Relaxed structures from a DFT study of interstitial H near the interface of amorphous Al2O3 on amorphous In3GaZn2O8

They can include metastable forms and reference structures, such as a clean host or a free molecule. Learned potentials proposed many of the starting structures, and made any amorphous part.

A periodic cell (Al52Ga10HIn30O158Zn20, charge -1), relaxed in r2SCAN:
271
Lattice="11 0 0 0 11 0 0 0 26.1985" pbc="T T T"
O 7.549 9.476 0.244
O 0.341 10.069 0.213
In 8.234 3.524 0.414
O 5.545 7.169 0.624
In 2.558 3.749 0.653
Zn 6.954 0.243 0.817
Zn 3.603 0.342 0.779
O 9.227 5.186 1.02
Ga 5.733 5.277 1.054
In 3.468 7.459 1.108
In 9.399 9.103 1.095
O 5.975 3.191 1.152
O 1.315 7.732 1.159
O 3.856 5.225 1.415
In 0.096 6.025 1.446
Zn 0.048 2.417 1.645
O 9.179 2.241 1.715
O 3.272 9.678 1.736
O 3.288 2.043 1.904
Zn 1.338 9.713 1.976
O 1.039 3.979 2.282
O 5.86 0.109 2.42
O 9.459 7.489 2.419
O 0.869 0.787 2.575
O 8.861 10.52 2.576
Zn 8.466 5.731 2.736
In 5.33 2.111 2.798
O 6.532 5.642 2.753
O 3.936 7.267 3.165
Zn 4.138 5.201 3.428
Ga 10.331 0.08 3.53
Ga 2.343 1.557 3.475
Zn 8.872 2.728 3.544
O 0.579 6.515 3.623
In 4.291 9.472 3.566
O 0.251 9.434 3.651
O 7.162 1.968 3.937
O 9.449 4.504 4.025
Ga 10.192 7.729 4.148
O 4.723 3.533 4.184
O 6.158 8.929 4.202
In 7.274 10.704 4.166
O 3.596 0.416 4.25
In 0.657 4.445 4.339
Zn 2.32 7.136 4.31
O 10.042 1.502 4.604
In 6.433 6.897 4.587
O 2.671 5.299 4.826
O 1.774 2.586 4.89
O 8.542 7.135 5.014
O 2.953 8.761 5.191
Zn 1.169 9.472 5.426
In 6.314 2.895 5.624
O 8.855 10.16 5.582
O 6.851 5.007 5.688
O 10.841 8.08 5.92
Zn 4.317 0.535 6.044
O 6.345 0.498 5.983
In 8.967 4.987 6.077
In 3.133 3.926 6.228
O 0.131 4.871 6.324
O 5.143 6.93 6.256
In 9.175 1.044 6.484
Zn 1.185 1.585 6.529
O 4.516 2.409 6.608
O 8.128 2.954 6.738
In 8.9 8.42 6.912
O 1.118 10.663 6.893
In 3.911 8.296 7.103
Zn 0.374 6.575 7.17
Zn 5.86 5.496 7.329
O 10.611 2.061 7.473
O 9.33 6.409 7.647
O 4.29 10.329 7.596
O 2.128 2.835 7.729
O 1.843 7.815 7.784
O 7.15 8.745 8.005
In 6.426 10.767 8.007
O 4.162 4.741 8.092
Ga 0.908 9.454 8.256
O 8.366 0.549 8.376
In 3.993 2.556 8.71
In 7.782 2.777 8.846
O 10.183 9.071 8.831
O 5.946 1.725 8.895
O 6.821 4.825 8.919
In 0.377 3.05 9.086
O 4.381 8.046 9.23
Zn 8.64 5.61 9.272
O 9.439 3.857 9.691
Zn 2.363 7.432 9.7
O 1.801 9.651 9.866
In 3.928 10.105 9.871
O 3.251 1.076 9.983
In 6.602 8.2 9.977
In 4.854 5.205 10.073
In 9.256 0.059 10.175
O 0.59 6.683 10.164
O 6.049 10.24 10.189
O 10.837 1.369 10.347
O 1.866 3.726 10.356
O 8.487 7.185 10.423
Ga 10.228 7.948 10.495
Zn 1.476 0.46 10.642
O 4.64 3.248 10.722
Zn 5.961 1.64 10.912
O 7.945 1.686 10.854
O 3.231 6.33 11.068
O 6.021 6.499 11.189
O 9.76 9.572 11.508
Ga 3.002 2.769 11.568
In 1.409 5.338 11.74
In 9.249 2.948 11.826
O 3.721 9.547 12.018
H 10.463 7.395 12.116
Zn 7.889 6.353 12.163
O 2.094 1.312 12.298
In 4.501 7.502 12.309
O 10.848 4.045 12.374
O 7.938 4.482 12.589
O 6.275 8.629 12.629
O 5.281 1.249 12.673
Zn 5.512 10.375 12.735
O 2.879 4.122 12.822
Ga 9.933 8.729 13.204
O 10.024 1.445 13.29
Ga 0.839 1.469 13.586
O 8.598 7.442 13.65
In 2.476 9.505 13.68
O 0.654 8.486 13.933
O 0.905 5.719 13.982
O 3.437 7.569 14.028
Al 10.966 4.268 14.099
Ga 5.872 2.021 14.209
O 5.657 3.866 14.232
Al 7.508 4.177 14.274
Zn 3.841 4.5 14.338
O 7.681 2.381 14.482
O 1.377 0.035 14.601
In 7.129 8.592 14.574
O 0.948 2.934 14.697
O 9.36 9.856 14.726
O 6.294 10.504 14.667
O 9.455 4.5 14.995
Al 0.769 7.094 14.993
In 9.135 1.022 15.166
O 7.251 5.628 15.377
O 3.065 9.405 15.767
O 5.224 1.58 15.949
O 4.052 5.768 15.895
Al 8.951 5.976 15.897
O 10.218 7.235 15.891
Al 3.652 7.65 15.865
O 5.627 7.692 15.943
Al 9.767 8.956 16.241
Al 6.127 0.079 16.302
O 3.004 3.525 16.279
O 1.94 6.879 16.256
Al 1.811 10.553 16.287
Al 1.212 2.655 16.441
Al 5.764 5.857 16.392
O 10.381 2.071 16.639
O 8.084 8.493 16.631
Al 2.397 5.188 16.704
O 7.821 0.393 16.783
O 2.024 1.173 16.923
O 0.259 9.752 16.934
Al 4.529 2.881 16.966
O 0.657 4.304 17.059
O 5.711 4.193 17.251
Al 9.769 3.584 17.363
O 5.489 9.859 17.405
O 8.885 5.169 17.501
Al 6.545 8.29 17.484
O 8.029 2.892 17.81
O 3.854 7.76 17.878
O 6.617 6.426 17.964
Al 7.266 4.471 18.094
O 2.57 10.282 18.242
Al 7.909 1.238 18.329
Al 4.067 9.422 18.338
O 4.19 2.052 18.469
O 2.552 5.307 18.463
Al 2.524 1.166 18.736
Al 0.804 9.644 18.674
O 1.424 2.595 18.897
Al 2.689 6.977 18.945
Al 1.092 4.386 19.072
O 6.458 0.635 19.165
O 10.171 3.508 19.172
O 1.308 8.021 19.153
O 6.81 8.571 19.25
O 10.136 9.115 19.3
O 9.309 0.911 19.372
O 0.025 5.773 19.443
O 0.754 0.225 19.587
Al 10.866 1.882 19.564
Al 7.195 6.837 19.684
O 7.483 4.765 19.86
Al 9.418 5.056 19.945
Al 10.645 7.459 19.906
Al 5.061 1.58 19.973
O 8.906 6.829 20.039
O 4.51 9.397 20.141
Al 6.36 10.031 20.278
Al 9.461 10.384 20.274
O 3.331 0.918 20.424
O 3.397 6.819 20.557
O 1.797 4.36 20.928
O 5.906 6.426 20.863
O 5.896 2.869 20.973
O 7.947 10.244 21.073
O 0.394 1.925 21.314
Al 6.119 4.672 21.308
Al 4.801 7.804 21.29
O 5.55 0.4 21.389
Al 0.923 0.212 21.479
Al 3.771 10.515 21.487
O 9.819 4.653 21.63
O 0.136 7.446 21.622
O 2.053 9.85 21.562
Al 2.917 5.533 21.655
O 10.379 10.429 21.762
O 6.14 8.815 21.976
Al 1.342 3.125 22.099
O 4.337 4.604 22.208
Al 6.486 1.71 22.306
Al 1.675 8.178 22.398
Al 0.092 5.774 22.525
O 3.602 8.295 22.59
O 8.148 2.309 22.696
Al 7.527 9.599 22.658
O 7.158 4.877 22.826
O 1.866 6.332 22.83
O 2.735 2.433 23.011
Al 8.798 4.115 22.978
O 3.957 10.933 23.302
O 0.612 4.068 23.353
O 0.991 0.43 23.455
Al 4.116 3.423 23.514
O 8.941 8.915 23.483
Al 10.416 10.013 23.452
O 7.002 0.101 23.574
O 5.562 2.409 23.689
O 9.784 5.904 23.764
Al 2.627 0.878 23.889
O 0.709 8.816 23.869
O 4.961 6.436 24.096
Al 6.512 5.767 24.238
Al 4.105 7.91 24.218
Al 8.52 1.519 24.268
Al 9.206 7.391 24.425
Al 5.386 10.805 24.355
O 9.804 0.334 24.587
O 9.314 3.372 24.608
O 7.512 7.119 24.848
O 5.348 9.101 24.824
Al 0.043 3.857 24.983
O 3.98 3.398 25.298
Al 0.511 0.612 25.376
O 2.78 8.052 25.353
O 2.331 0.635 25.568
Al 5.657 2.591 25.596
O 6.563 4.609 25.577
Al 0.984 8.41 25.633
O 7.436 1.791 25.659
O 5.163 0.77 25.831
O 10.225 7.777 25.805
Al 6.513 8.219 25.835
O 0.43 2.337 25.875
O 0.995 4.961 25.982

A periodic cell (Al52Ga10HIn30O158Zn20, charge -1), relaxed in r2SCAN:
271
Lattice="11 0 0 0 11 0 0 0 26.1985" pbc="T T T"
O 0.364 10.133 0.184
In 8.312 3.505 0.285
O 7.515 9.449 0.251
In 2.536 3.767 0.597
O 5.571 7.123 0.617
Zn 6.86 0.201 0.811
Zn 3.545 0.383 0.753
Ga 5.74 5.233 1.048
O 9.248 5.188 0.989
O 5.947 3.179 1.142
In 3.485 7.457 1.081
In 9.376 9.132 1.117
O 1.331 7.773 1.159
O 3.855 5.216 1.412
In 0.105 6.062 1.415
Zn 0.037 2.478 1.561
O 9.168 2.268 1.699
O 3.281 9.708 1.716
O 3.296 2.064 1.909
Zn 1.339 9.742 1.939
O 1.034 4.017 2.251
O 9.434 7.499 2.445
O 5.846 0.116 2.463
O 0.86 0.842 2.542
O 8.859 10.536 2.599
Zn 8.47 5.704 2.693
In 5.336 2.136 2.809
O 6.534 5.622 2.765
O 3.938 7.292 3.143
Zn 4.141 5.206 3.408
Ga 10.353 0.13 3.493
Ga 2.345 1.563 3.459
Zn 8.869 2.74 3.526
In 4.307 9.482 3.547
O 0.588 6.542 3.621
O 0.262 9.473 3.636
O 7.163 1.976 3.957
O 9.453 4.514 4.021
O 4.725 3.548 4.223
Ga 10.199 7.747 4.152
O 6.176 8.926 4.193
In 7.289 10.705 4.186
O 3.551 0.391 4.279
In 0.668 4.462 4.306
Zn 2.335 7.151 4.295
O 10.018 1.5 4.619
In 6.463 6.896 4.585
O 2.684 5.315 4.825
O 1.783 2.604 4.87
O 8.565 7.147 5.071
O 2.993 8.737 5.235
Zn 1.217 9.501 5.374
O 8.834 10.151 5.65
In 6.348 2.883 5.66
O 6.882 4.998 5.698
O 10.877 8.118 5.918
O 6.369 0.485 6.012
Zn 4.336 0.499 6.053
In 8.992 4.996 6.083
In 3.192 3.9 6.175
O 0.143 4.871 6.299
O 5.234 6.975 6.306
In 9.186 1.035 6.517
Zn 1.218 1.603 6.504
O 4.543 2.373 6.614
O 8.16 2.956 6.787
In 8.904 8.412 6.935
O 1.189 10.675 6.861
Zn 0.429 6.587 7.074
In 3.938 8.278 7.157
Zn 5.918 5.503 7.343
O 10.65 2.041 7.474
O 4.327 10.323 7.632
O 2.169 2.849 7.716
O 9.405 6.419 7.687
O 1.842 7.772 7.871
In 6.477 10.772 8.041
O 4.23 4.732 8.078
O 7.221 8.759 8.145
Ga 0.958 9.474 8.212
O 8.422 0.561 8.456
In 4.037 2.564 8.707
O 10.224 9.11 8.798
O 6.002 1.744 8.898
In 7.842 2.796 8.906
O 6.896 4.839 8.941
In 0.418 3.013 9.078
Zn 8.686 5.635 9.306
O 4.409 8.078 9.299
O 9.523 3.889 9.778
Zn 2.356 7.522 9.823
O 1.828 9.679 9.832
In 3.959 10.136 9.89
O 3.274 1.113 10.035
In 4.919 5.202 10.067
In 6.628 8.261 10.127
O 6.073 10.326 10.228
In 9.278 0.12 10.297
O 10.886 1.371 10.384
O 1.864 3.663 10.388
Ga 10.23 8.059 10.38
O 8.576 7.207 10.497
O 0.612 6.902 10.621
Zn 1.502 0.429 10.705
O 4.691 3.251 10.702
Zn 6.016 1.59 10.921
O 8.006 1.754 10.928
O 3.265 6.28 11.037
O 6.081 6.473 11.225
Ga 3.091 2.668 11.576
O 9.954 9.527 11.566
In 1.506 5.232 11.755
In 9.361 3.032 11.928
O 3.652 9.502 12.01
Zn 7.951 6.343 12.227
O 2.096 1.281 12.349
In 4.511 7.462 12.312
O 5.171 1.283 12.64
O 10.888 4.257 12.642
O 6.232 8.677 12.56
O 8.033 4.511 12.718
O 2.926 4.046 12.806
Zn 5.354 10.387 12.809
O 10.011 1.42 13.252
Ga 9.944 8.943 13.366
O 8.616 7.661 13.498
Ga 0.83 1.407 13.633
In 2.356 9.319 13.646
O 0.566 8.134 13.776
O 3.407 7.487 13.995
Ga 5.794 2.034 14.184
O 5.625 3.892 14.254
Al 7.461 4.122 14.345
O 7.617 2.319 14.407
Al 10.987 4.3 14.416
Zn 3.743 4.482 14.403
H 10.186 5.969 14.382
O 1.212 10.835 14.52
In 7.093 8.6 14.56
O 6.227 10.499 14.63
O 0.827 2.769 14.826
O 1.384 5.345 14.788
O 9.417 9.952 14.838
Al 0.608 6.938 15.131
In 9.155 1.129 15.227
O 9.406 4.094 15.38
O 7.329 5.65 15.357
O 3.088 9.426 15.67
O 5.175 1.593 15.917
O 4.01 5.803 15.891
Al 9.059 5.87 15.929
Al 3.608 7.661 15.864
O 5.612 7.692 15.878
O 10.145 7.309 16.164
Al 1.788 10.499 16.222
Al 6.084 0.092 16.268
O 2.955 3.528 16.276
Al 5.749 5.866 16.346
O 1.891 7.103 16.371
Al 9.696 9.019 16.391
Al 2.24 5.242 16.504
Al 1.203 2.599 16.589
O 7.971 8.652 16.609
O 7.762 0.439 16.755
O 2.092 1.101 16.827
O 10.371 1.927 16.85
Al 4.483 2.908 16.938
O 0.253 9.78 16.942
O 0.531 4.274 17.079
O 5.699 4.205 17.197
Al 9.704 3.562 17.295
O 5.447 9.884 17.381
Al 6.472 8.304 17.464
O 8.857 5.185 17.599
O 7.97 2.888 17.812
O 6.579 6.446 17.931
O 3.902 7.778 17.854
Al 7.23 4.476 18.088
O 2.561 10.247 18.231
Al 7.869 1.233 18.323
O 2.464 5.311 18.315
O 4.176 2.043 18.432
Al 4.065 9.425 18.351
Al 2.527 1.117 18.667
O 1.396 2.55 18.714
Al 0.798 9.624 18.654
Al 2.647 6.965 18.808
Al 1.047 4.381 18.981
O 6.432 0.613 19.184
O 10.14 3.491 19.174
O 1.286 8.014 19.163
O 6.767 8.578 19.235
O 10.097 9.105 19.25
O 9.254 0.882 19.374
Al 10.825 1.849 19.444
O 0.732 0.206 19.539
O 0.013 5.756 19.492
Al 7.169 6.843 19.649
Al 5.026 1.565 19.93
O 7.425 4.761 19.854
Al 9.385 5.047 19.907
Al 10.618 7.451 19.889
O 8.874 6.828 20.016
O 4.493 9.405 20.145
Al 6.341 10.02 20.289
Al 9.429 10.357 20.258
O 3.316 0.9 20.379
O 3.399 6.799 20.434
O 1.846 4.283 20.796
O 5.894 6.437 20.849
O 5.847 2.872 20.922
O 7.929 10.204 21.089
O 0.4 1.922 21.218
Al 4.761 7.793 21.232
Al 6.078 4.686 21.263
Al 0.898 0.214 21.417
O 5.519 0.397 21.408
Al 2.906 5.508 21.516
Al 3.743 10.512 21.478
O 0.077 7.477 21.616
O 2.033 9.857 21.552
O 9.712 4.695 21.663
O 10.368 10.42 21.733
Al 1.362 3.107 22.011
O 6.102 8.794 21.97
Al 6.391 1.747 22.237
O 4.319 4.609 22.158
Al 1.653 8.161 22.354
Al 0.085 5.78 22.484
O 3.58 8.253 22.553
Al 7.522 9.503 22.649
O 8.087 2.162 22.677
O 1.869 6.314 22.689
O 7.12 4.796 22.791
O 2.747 2.415 22.945
Al 8.691 3.901 22.867
O 0.651 4.071 23.248
O 3.916 10.902 23.311
O 0.955 0.442 23.44
Al 10.438 9.995 23.424
Al 4.093 3.439 23.479
O 8.964 8.873 23.467
O 6.999 10.975 23.64
O 5.536 2.398 23.664
Al 2.595 0.894 23.863
O 10.104 5.978 23.942
O 0.725 8.807 23.859
O 4.985 6.397 24.099
Al 8.312 1.213 24.21
Al 6.536 5.716 24.214
Al 4.094 7.854 24.177
Al 5.34 10.742 24.358
O 9.265 3.532 24.523
Al 9.275 7.388 24.455
O 9.762 0.285 24.561
O 7.557 7.069 24.815
O 5.332 9.041 24.815
Al 10.972 4.088 24.858
Al 0.455 0.708 25.331
O 3.975 3.411 25.265
O 2.784 8.03 25.333
O 2.289 0.775 25.555
O 7.413 1.759 25.636
Al 5.647 2.597 25.58
O 6.566 4.562 25.559
Al 0.992 8.45 25.627
O 5.141 0.747 25.817
O 0.324 2.454 25.787
Al 6.525 8.162 25.802
O 1.03 5.029 25.949
O 10.22 7.849 25.865

A periodic cell (Al52Ga10HIn30O158Zn20, net moment 1 μB), relaxed in r2SCAN:
271
Lattice="11 0 0 0 11 0 0 0 26.1985" pbc="T T T"
O 7.548 9.475 0.25
O 0.344 10.07 0.211
In 8.249 3.519 0.402
In 2.563 3.745 0.648
O 5.551 7.163 0.63
Zn 6.946 0.239 0.816
Zn 3.608 0.338 0.778
O 9.233 5.184 1.015
Ga 5.739 5.272 1.053
In 3.475 7.455 1.108
In 9.403 9.108 1.089
O 5.982 3.192 1.155
O 1.323 7.732 1.163
O 3.862 5.218 1.422
In 0.099 6.028 1.428
Zn 0.055 2.419 1.631
O 9.187 2.24 1.715
O 3.282 9.673 1.742
O 3.301 2.036 1.915
Zn 1.347 9.718 1.962
O 1.047 3.977 2.275
O 5.859 0.112 2.432
O 9.455 7.491 2.417
O 0.873 0.79 2.567
O 8.864 10.521 2.576
Zn 8.467 5.727 2.723
In 5.341 2.121 2.798
O 6.534 5.633 2.761
O 3.943 7.262 3.171
Zn 4.136 5.188 3.425
Ga 10.335 0.092 3.516
Ga 2.349 1.541 3.474
Zn 8.878 2.732 3.539
O 0.581 6.511 3.622
O 0.255 9.439 3.637
In 4.294 9.456 3.574
O 7.171 1.969 3.942
O 9.451 4.508 4.021
Ga 10.204 7.734 4.129
O 4.72 3.525 4.208
O 6.165 8.923 4.208
In 7.275 10.701 4.152
O 3.561 0.374 4.276
In 0.659 4.435 4.324
Zn 2.323 7.122 4.301
O 10.056 1.507 4.608
In 6.428 6.888 4.581
O 2.668 5.289 4.831
O 1.783 2.578 4.888
O 8.552 7.132 5.02
O 2.96 8.72 5.227
Zn 1.192 9.49 5.38
In 6.327 2.878 5.633
O 8.86 10.163 5.571
O 6.863 4.996 5.685
O 10.861 8.098 5.906
O 6.351 0.489 5.982
Zn 4.316 0.503 6.051
In 8.971 4.996 6.071
In 3.158 3.89 6.198
O 0.124 4.843 6.316
O 5.167 6.934 6.277
In 9.175 1.043 6.476
Zn 1.194 1.585 6.519
O 4.529 2.376 6.619
O 8.15 2.951 6.745
In 8.893 8.413 6.855
O 1.208 10.656 6.866
Zn 0.403 6.569 7.078
In 3.897 8.265 7.131
Zn 5.875 5.481 7.322
O 10.634 1.969 7.525
O 4.303 10.311 7.621
O 2.137 2.835 7.734
O 9.377 6.431 7.661
O 1.799 7.76 7.878
O 7.175 8.744 7.99
In 6.435 10.762 8.001
O 4.184 4.716 8.078
Ga 0.952 9.469 8.221
O 8.368 0.547 8.379
In 4.007 2.546 8.709
In 7.797 2.77 8.849
O 10.194 9.161 8.794
O 5.959 1.714 8.911
O 6.85 4.811 8.907
In 0.397 3.024 9.095
O 4.368 8.038 9.238
Zn 8.651 5.6 9.259
O 9.464 3.851 9.7
Zn 2.324 7.501 9.828
O 1.821 9.661 9.849
In 6.576 8.177 9.919
In 3.958 10.106 9.89
O 3.268 1.087 10.024
In 4.845 5.2 10.049
In 9.287 0.063 10.162
O 6.081 10.218 10.2
Ga 10.189 8.049 10.342
O 10.855 1.358 10.394
O 1.858 3.723 10.39
O 8.535 7.204 10.411
O 0.565 6.903 10.615
Zn 1.49 0.436 10.669
O 4.654 3.25 10.73
Zn 5.978 1.622 10.915
O 7.972 1.661 10.868
O 3.233 6.292 11.07
O 6.056 6.505 11.109
O 9.877 9.515 11.518
Ga 3.019 2.719 11.56
In 9.264 2.938 11.837
In 1.451 5.296 11.835
O 3.756 9.488 12.014
Zn 7.895 6.379 12.136
O 2.107 1.269 12.331
O 10.859 4.012 12.423
In 4.529 7.398 12.373
O 7.968 4.516 12.587
O 5.316 1.22 12.676
O 6.262 8.556 12.685
Zn 5.521 10.327 12.773
O 2.88 4.028 12.87
O 10.017 1.397 13.3
H 5.168 5.499 13.256
Ga 9.93 8.959 13.296
O 8.715 7.557 13.496
Ga 0.838 1.436 13.608
In 2.465 9.481 13.639
O 0.632 8.384 13.727
O 0.94 5.66 14.026
O 3.357 7.542 14.033
Al 10.974 4.226 14.15
Ga 5.906 2.023 14.192
O 5.71 3.89 14.254
Al 7.583 4.213 14.283
Zn 3.882 4.614 14.293
O 7.705 2.41 14.475
In 7.15 8.518 14.581
O 1.311 10.948 14.584
O 0.923 2.875 14.744
O 6.352 10.47 14.664
O 9.406 9.915 14.82
Al 0.773 7.096 14.943
O 9.447 4.504 15.009
In 9.153 1.071 15.218
O 7.288 5.702 15.351
O 3.073 9.404 15.728
O 5.242 1.581 15.918
O 4.047 5.774 15.904
Al 8.979 5.977 15.949
O 10.222 7.254 15.852
Al 3.634 7.651 15.871
O 5.621 7.689 15.937
O 1.919 6.896 16.242
Al 6.14 0.07 16.287
O 2.992 3.532 16.301
Al 9.773 8.955 16.309
Al 1.82 10.531 16.275
Al 5.774 5.862 16.386
Al 1.233 2.652 16.502
O 8.085 8.46 16.625
O 10.387 2.062 16.7
Al 2.371 5.197 16.696
O 7.825 0.398 16.792
O 2.053 1.149 16.889
Al 4.529 2.881 16.946
O 0.284 9.728 16.945
O 0.632 4.322 17.044
O 5.734 4.188 17.213
Al 9.78 3.584 17.404
O 5.494 9.857 17.393
O 8.887 5.167 17.525
Al 6.535 8.285 17.487
O 8.036 2.892 17.83
O 3.853 7.765 17.869
O 6.614 6.421 17.963
Al 7.26 4.465 18.11
O 2.585 10.271 18.23
Al 7.91 1.236 18.345
Al 4.084 9.421 18.349
O 4.207 2.044 18.449
O 2.54 5.316 18.452
Al 2.541 1.153 18.716
Al 0.827 9.638 18.684
O 1.425 2.591 18.821
Al 2.697 6.978 18.949
Al 1.097 4.39 19.087
O 6.462 0.625 19.17
O 10.188 3.51 19.196
O 1.318 8.018 19.171
O 6.812 8.57 19.245
O 10.141 9.114 19.284
O 9.318 0.903 19.373
Al 10.878 1.87 19.547
O 0.026 5.775 19.453
O 0.774 0.225 19.573
Al 7.197 6.837 19.69
O 7.485 4.768 19.868
Al 10.65 7.46 19.916
Al 5.068 1.578 19.967
Al 9.42 5.061 19.962
O 8.908 6.834 20.041
O 4.517 9.394 20.144
Al 6.365 10.026 20.29
Al 9.466 10.376 20.273
O 3.341 0.918 20.406
O 3.412 6.811 20.553
O 1.82 4.338 20.908
O 5.913 6.427 20.87
O 5.899 2.87 20.966
O 7.955 10.236 21.077
O 0.42 1.925 21.289
Al 6.118 4.672 21.317
Al 4.805 7.801 21.299
O 5.554 0.401 21.391
Al 0.935 0.212 21.477
Al 3.779 10.521 21.485
O 9.818 4.658 21.642
Al 2.924 5.525 21.647
O 0.132 7.453 21.632
O 2.065 9.851 21.557
O 10.393 10.425 21.753
O 6.145 8.817 21.976
Al 1.356 3.119 22.096
O 4.344 4.602 22.209
Al 6.486 1.713 22.302
Al 1.682 8.177 22.398
Al 0.091 5.777 22.535
O 3.603 8.286 22.593
O 8.15 2.3 22.692
Al 7.535 9.593 22.663
O 7.162 4.87 22.83
O 1.868 6.324 22.814
O 2.747 2.429 23.008
Al 8.796 4.097 22.978
O 0.623 4.065 23.343
O 3.964 10.93 23.302
O 0.999 0.435 23.447
Al 10.424 10.007 23.446
Al 4.123 3.423 23.517
O 8.951 8.909 23.483
O 7.014 0.096 23.58
O 5.568 2.408 23.69
O 9.802 5.9 23.785
Al 2.635 0.876 23.89
O 0.721 8.818 23.87
O 4.969 6.432 24.099
Al 6.521 5.764 24.241
Al 4.11 7.904 24.22
Al 8.51 1.494 24.262
Al 9.214 7.387 24.432
Al 5.392 10.8 24.356
O 9.81 0.326 24.581
O 9.32 3.365 24.604
O 5.353 9.097 24.826
O 7.519 7.117 24.852
Al 0.048 3.859 24.973
O 3.987 3.395 25.301
Al 0.515 0.612 25.369
O 2.786 8.046 25.355
O 2.335 0.629 25.568
Al 5.665 2.589 25.596
O 6.571 4.604 25.579
Al 0.992 8.411 25.632
O 7.44 1.786 25.661
O 5.169 0.766 25.833
O 10.234 7.775 25.811
Al 6.517 8.214 25.838
O 0.439 2.338 25.867
O 1.003 4.959 25.976
